Relaxed surfaces of ZnHf2Pd3 (P-3m1)

Miller indices refer to the conventional cell with roughly a = 4.5 Å, c = 5.5 Å. A slab's termination, or an adsorbate's site, needn't be the most stable one. Unless it was free, the lattice is the bulk crystal's, which may come from another functional.

A (0001) slab (8 Hf, 12 Pd and 4 Zn atoms), relaxed in RPBE with the first 10 atoms held:
24
Lattice="4.6589 0 0 0 8.0694 0 0 0 26.345" pbc="T T F"
Hf 2.329 1.345 11.454
Hf 0 5.38 11.454
Pd 0 2.69 12.008
Pd 2.329 6.725 12.008
Zn 0 0 13.173
Zn 2.329 4.035 13.173
Pd 2.329 1.345 14.337
Pd 0 5.38 14.337
Hf 0 2.69 14.891
Hf 2.329 6.725 14.891
Zn 0 8.042 7.83
Pd 2.329 1.272 8.725
Pd 0 5.405 8.753
Hf 0 2.684 9.258
Hf 2.329 6.693 9.258
Pd 2.329 4.003 10.345
Pd 0 0.038 10.557
Pd 2.329 3.996 15.788
Pd 0 0.032 16
Hf 2.329 1.351 17.087
Hf 0 5.411 17.087
Pd 0 2.762 17.62
Pd 2.329 6.699 17.592
Zn 2.329 4.062 18.515

A (0001) slab with H added as an adsorbate (1 H, 16 Hf, 24 Pd and 8 Zn atoms), relaxed in RPBE with the first 34 atoms held:
49
Lattice="4.6589 8.0694 0 -4.6589 8.0694 0 0 0 26.345" pbc="T T F"
Zn 0 8.042 6.58
Zn 0 16.111 6.58
Pd 0 5.405 7.503
Pd -2.329 9.342 7.475
Pd 2.329 9.342 7.475
Pd 0 13.474 7.503
Hf 0 2.684 8.008
Hf -2.329 6.693 8.008
Hf 2.329 6.693 8.008
Hf 0 10.753 8.008
Pd -2.329 12.072 9.095
Pd 2.329 12.072 9.095
Pd 0 0.038 9.307
Pd 0 8.108 9.307
Hf 0 5.38 10.204
Hf -2.329 9.414 10.204
Hf 2.329 9.414 10.204
Hf 0 13.449 10.204
Pd 0 2.69 10.758
Pd -2.329 6.725 10.758
Pd 2.329 6.725 10.758
Pd 0 10.759 10.758
Zn 0 0 11.923
Zn -2.329 4.035 11.923
Zn 2.329 4.035 11.923
Zn 0 8.069 11.923
Pd 0 5.38 13.087
Pd -2.329 9.414 13.087
Pd 2.329 9.414 13.087
Pd 0 13.449 13.087
Hf 0 2.69 13.641
Hf -2.329 6.725 13.641
Hf 2.329 6.725 13.641
Hf 0 10.759 13.641
Pd -2.329 4.107 14.606
Pd -2.329 12.054 14.557
Pd -0.005 0.021 14.693
Pd 0.005 8.09 14.693
Hf 0.013 5.385 15.841
Hf 2.329 9.392 15.827
Hf -0.013 13.454 15.841
Hf -2.329 9.343 15.906
Pd 2.329 6.69 16.348
Pd 0.01 2.738 16.36
Pd -2.329 6.57 16.391
Pd -0.01 10.808 16.36
Zn 2.329 12.029 17.293
Zn -2.329 12.1 17.271
H -2.329 7.958 17.466

A (0001) slab with H added as an adsorbate (1 H, 16 Hf, 24 Pd and 8 Zn atoms), relaxed in RPBE with the first 34 atoms held:
49
Lattice="4.6589 8.0694 0 -4.6589 8.0694 0 0 0 26.345" pbc="T T F"
Zn 0 8.042 6.58
Zn 0 16.111 6.58
Pd 0 5.405 7.503
Pd -2.329 9.342 7.475
Pd 2.329 9.342 7.475
Pd 0 13.474 7.503
Hf 0 2.684 8.008
Hf -2.329 6.693 8.008
Hf 2.329 6.693 8.008
Hf 0 10.753 8.008
Pd -2.329 12.072 9.095
Pd 2.329 12.072 9.095
Pd 0 0.038 9.307
Pd 0 8.108 9.307
Hf 0 5.38 10.204
Hf -2.329 9.414 10.204
Hf 2.329 9.414 10.204
Hf 0 13.449 10.204
Pd 0 2.69 10.758
Pd -2.329 6.725 10.758
Pd 2.329 6.725 10.758
Pd 0 10.759 10.758
Zn 0 0 11.923
Zn -2.329 4.035 11.923
Zn 2.329 4.035 11.923
Zn 0 8.069 11.923
Pd 0 5.38 13.087
Pd -2.329 9.414 13.087
Pd 2.329 9.414 13.087
Pd 0 13.449 13.087
Hf 0 2.69 13.641
Hf -2.329 6.725 13.641
Hf 2.329 6.725 13.641
Hf 0 10.759 13.641
Pd -2.325 12.074 14.545
Pd 2.317 12.063 14.558
Pd -0.009 8.1 14.742
Pd 4.627 8.084 14.808
Hf -2.336 9.418 15.84
Hf 2.301 9.427 15.828
Hf 0.017 13.482 15.826
Hf 0.026 5.414 15.895
Pd -0.037 2.739 16.349
Pd -2.32 6.696 16.339
Pd 2.369 6.749 16.363
Pd -0.024 10.858 16.384
Zn -2.332 4.064 17.272
Zn -2.381 11.996 17.258
H 1.426 5.643 17.532

A (0001) slab with H added as an adsorbate (1 H, 16 Hf, 24 Pd and 8 Zn atoms), relaxed in RPBE with the first 34 atoms held:
49
Lattice="4.6589 8.0694 0 -4.6589 8.0694 0 0 0 26.345" pbc="T T F"
Zn 0 8.042 6.58
Zn 0 16.111 6.58
Pd 0 5.405 7.503
Pd -2.329 9.342 7.475
Pd 2.329 9.342 7.475
Pd 0 13.474 7.503
Hf 0 2.684 8.008
Hf -2.329 6.693 8.008
Hf 2.329 6.693 8.008
Hf 0 10.753 8.008
Pd -2.329 12.072 9.095
Pd 2.329 12.072 9.095
Pd 0 0.038 9.307
Pd 0 8.108 9.307
Hf 0 5.38 10.204
Hf -2.329 9.414 10.204
Hf 2.329 9.414 10.204
Hf 0 13.449 10.204
Pd 0 2.69 10.758
Pd -2.329 6.725 10.758
Pd 2.329 6.725 10.758
Pd 0 10.759 10.758
Zn 0 0 11.923
Zn -2.329 4.035 11.923
Zn 2.329 4.035 11.923
Zn 0 8.069 11.923
Pd 0 5.38 13.087
Pd -2.329 9.414 13.087
Pd 2.329 9.414 13.087
Pd 0 13.449 13.087
Hf 0 2.69 13.641
Hf -2.329 6.725 13.641
Hf 2.329 6.725 13.641
Hf 0 10.759 13.641
Pd -2.329 12.075 14.555
Pd 2.329 12.052 14.563
Pd -0.009 0.025 14.769
Pd 0.009 8.094 14.769
Hf 0.002 5.413 15.843
Hf -2.329 9.421 15.843
Hf 2.329 9.388 15.835
Hf -0.002 13.482 15.843
Pd -2.329 6.695 16.337
Pd -0.009 2.764 16.363
Pd 2.329 6.678 16.406
Pd 0.009 10.833 16.363
Zn -2.329 4.053 17.266
Zn -2.329 11.987 17.279
H 2.329 5.627 17.859

A (0001) slab with H added as an adsorbate (1 H, 16 Hf, 24 Pd and 8 Zn atoms), relaxed in RPBE with the first 34 atoms held:
49
Lattice="4.6589 8.0694 0 -4.6589 8.0694 0 0 0 26.345" pbc="T T F"
Zn 0 8.042 6.58
Zn 0 16.111 6.58
Pd 0 5.405 7.503
Pd -2.329 9.342 7.475
Pd 2.329 9.342 7.475
Pd 0 13.474 7.503
Hf 0 2.684 8.008
Hf -2.329 6.693 8.008
Hf 2.329 6.693 8.008
Hf 0 10.753 8.008
Pd -2.329 12.072 9.095
Pd 2.329 12.072 9.095
Pd 0 0.038 9.307
Pd 0 8.108 9.307
Hf 0 5.38 10.204
Hf -2.329 9.414 10.204
Hf 2.329 9.414 10.204
Hf 0 13.449 10.204
Pd 0 2.69 10.758
Pd -2.329 6.725 10.758
Pd 2.329 6.725 10.758
Pd 0 10.759 10.758
Zn 0 0 11.923
Zn -2.329 4.035 11.923
Zn 2.329 4.035 11.923
Zn 0 8.069 11.923
Pd 0 5.38 13.087
Pd -2.329 9.414 13.087
Pd 2.329 9.414 13.087
Pd 0 13.449 13.087
Hf 0 2.69 13.641
Hf -2.329 6.725 13.641
Hf 2.329 6.725 13.641
Hf 0 10.759 13.641
Pd -2.34 12.065 14.552
Pd 2.34 12.065 14.552
Pd 0 0.095 14.829
Pd 0 8.108 14.77
Hf -2.306 9.436 15.829
Hf 2.306 9.436 15.829
Hf 0 13.522 15.833
Hf 0 5.411 15.886
Pd -2.326 6.739 16.339
Pd 2.326 6.739 16.339
Pd 0 2.738 16.404
Pd 0 10.879 16.372
Zn -2.245 12.224 17.265
Zn 2.245 12.224 17.265
H 0 4.082 17.588

A (0001) slab (16 Hf, 24 Pd and 8 Zn atoms), relaxed in RPBE with the first 34 atoms held:
48
Lattice="4.6589 8.0694 0 -4.6589 8.0694 0 0 0 26.345" pbc="T T F"
Zn 0 8.042 6.58
Zn 0 16.111 6.58
Pd 0 5.405 7.503
Pd -2.329 9.342 7.475
Pd 2.329 9.342 7.475
Pd 0 13.474 7.503
Hf 0 2.684 8.008
Hf -2.329 6.693 8.008
Hf 2.329 6.693 8.008
Hf 0 10.753 8.008
Pd -2.329 12.072 9.095
Pd 2.329 12.072 9.095
Pd 0 0.038 9.307
Pd 0 8.108 9.307
Hf 0 5.38 10.204
Hf -2.329 9.414 10.204
Hf 2.329 9.414 10.204
Hf 0 13.449 10.204
Pd 0 2.69 10.758
Pd -2.329 6.725 10.758
Pd 2.329 6.725 10.758
Pd 0 10.759 10.758
Zn 0 0 11.923
Zn -2.329 4.035 11.923
Zn 2.329 4.035 11.923
Zn 0 8.069 11.923
Pd 0 5.38 13.087
Pd -2.329 9.414 13.087
Pd 2.329 9.414 13.087
Pd 0 13.449 13.087
Hf 0 2.69 13.641
Hf -2.329 6.725 13.641
Hf 2.329 6.725 13.641
Hf 0 10.759 13.641
Pd -2.329 12.068 14.538
Pd 2.329 12.065 14.537
Pd 0.001 0.032 14.747
Pd -0.001 8.101 14.747
Hf 0 5.415 15.836
Hf -2.329 9.426 15.834
Hf 2.329 9.426 15.834
Hf 0 13.484 15.836
Pd -2.329 6.707 16.34
Pd 2.329 6.706 16.341
Pd 0 2.769 16.369
Pd 0 10.838 16.369
Zn -2.329 4.07 17.262
Zn 2.329 4.069 17.263
